Relaxed structures: ScBSe3

Biaxial strain was applied to ScBSe3 in the (001) plane. Positive strain is tensile. Indices refer to the conventional cell of the ordered crystal (I-4m2). The atoms and the rest of the lattice relaxed, so that the only stress is the imposed one.

ScBSe3 (I-4m2), -1.5% biaxial strain in the (001) plane, relaxed in PBE (GPAW):
{"group": "I-4m2", "cell": {"a": 3.57, "c": 15.81}, "sites": [["B", "2b", 0, 0, 0.5], ["Sc", "2c", 0, 0.5, 0.25], ["Se", "2d", 0, 0.5, 0.75], ["Se", "4f", 0, 0.5, 0.0755]]}

ScBSe3 (I-4m2), +1.5% biaxial strain in the (001) plane, relaxed in PBE (GPAW):
{"group": "I-4m2", "cell": {"a": 3.679, "c": 15.626}, "sites": [["B", "2b", 0, 0, 0.5], ["Sc", "2c", 0, 0.5, 0.25], ["Se", "2d", 0, 0.5, 0.75], ["Se", "4f", 0, 0.5, 0.0748]]}

ScBSe3 (I-4m2), +3% biaxial strain in the (001) plane, relaxed in PBE (GPAW):
{"group": "I-4m2", "cell": {"a": 3.733, "c": 15.521}, "sites": [["B", "2b", 0, 0, 0.5], ["Sc", "2c", 0, 0.5, 0.25], ["Se", "2d", 0, 0.5, 0.75], ["Se", "4f", 0, 0.5, 0.0745]]}

ScBSe3 (I-4m2), +3% biaxial strain in the (001) plane, other dimensions held, relaxed in PBE (GPAW):
{"group": "I-4m2", "cell": {"a": 3.733, "c": 15.71}, "sites": [["B", "2b", 0, 0, 0.5], ["Sc", "2c", 0, 0.5, 0.25], ["Se", "2d", 0, 0.5, 0.75], ["Se", "4f", 0, 0.5, 0.0744]]}
